Relaxed structures: In0.5Al0.5As/In0.9375Al0.0625P on InP(001)

Each layer is strained to the substrate's lattice, and an alloy is one quasirandom cell.

A superlattice of the two layers (Al13As24In35P24), relaxed in r2SCAN:
96
Lattice="8.3226 0 0 0 8.3226 0 0 0 35.0378" pbc="T T T"
Al 4.172 4.172 0.674
Al 8.309 4.172 0.669
Al 4.174 8.311 0.681
In 8.306 8.313 0.731
As 2.081 4.16 1.98
As 6.238 4.249 2.049
As 2.202 0.004 2.112
As 6.114 8.236 2.181
In 2.124 2.126 3.619
In 6.205 2.122 3.606
In 2.12 6.2 3.614
Al 6.206 6.202 3.566
As 8.204 6.238 4.987
As -0.001 2.078 5.121
As 4.287 6.124 5.107
As 4.168 2.186 5.242
Al 4.197 4.196 6.627
In 8.28 4.2 6.628
In 4.2 8.279 6.626
In 8.279 8.278 6.626
As 2.187 4.278 8.031
As 2.079 8.215 8.149
As 6.126 4.164 8.151
As 6.239 0 8.269
In 2.121 2.12 9.545
Al 2.116 6.208 9.538
Al 6.209 6.21 9.545
Al 6.207 2.117 9.553
As 0 6.118 10.829
As 8.215 2.197 10.947
As 4.165 6.238 10.956
As 4.277 2.083 11.073
In 8.282 8.282 12.326
Al 4.195 4.196 12.373
Al 8.287 4.198 12.358
Al 4.197 8.287 12.369
As 2.076 4.169 13.646
As 2.169 8.32 13.726
As 6.244 4.285 13.778
As 6.148 8.206 13.859
In 2.097 2.105 15.256
In 6.227 2.104 15.266
In 2.096 6.222 15.273
Al 6.228 6.225 15.31
As 8.234 6.24 16.732
As 0.005 2.082 16.804
As 4.157 2.1 16.84
As 4.252 6.22 16.767
In 8.313 8.305 18.347
In 4.17 4.178 18.395
In 8.312 4.177 18.351
In 4.171 8.304 18.354
P 6.244 0 19.832
P 2.069 4.167 19.834
P 6.253 4.16 19.848
P 2.079 8.316 19.82
In 2.078 2.077 21.315
In 6.246 2.077 21.308
In 2.077 6.246 21.303
In 6.246 6.246 21.3
P 4.175 2.08 22.79
P 8.31 2.079 22.796
P 4.164 6.242 22.758
P 8.321 6.244 22.764
In 4.185 4.179 24.247
In 8.3 4.179 24.249
In 4.185 8.305 24.246
In 8.3 8.305 24.249
P 2.081 0 25.672
P 2.081 4.161 25.677
P 6.243 4.265 25.77
P 6.244 8.218 25.766
In 2.078 2.077 27.129
In 6.245 2.077 27.128
In 2.079 6.245 27.131
Al 6.245 6.245 27.13
P 8.219 6.246 28.498
P 4.266 6.253 28.485
P 0 2.078 28.591
P 4.162 2.07 28.578
In 4.178 4.184 29.98
In 8.304 4.184 30.015
In 4.18 8.3 30.022
In 8.305 8.3 30.026
P 2.098 4.175 31.446
P 6.223 4.164 31.478
P 2.082 8.311 31.485
P 6.242 8.32 31.517
In 2.1 2.099 32.944
In 2.099 6.226 32.948
In 6.225 2.098 32.956
In 6.224 6.225 32.958
P 8.317 2.174 34.406
P 0.002 6.148 34.391
P 4.17 2.079 34.481
P 4.159 6.243 34.467
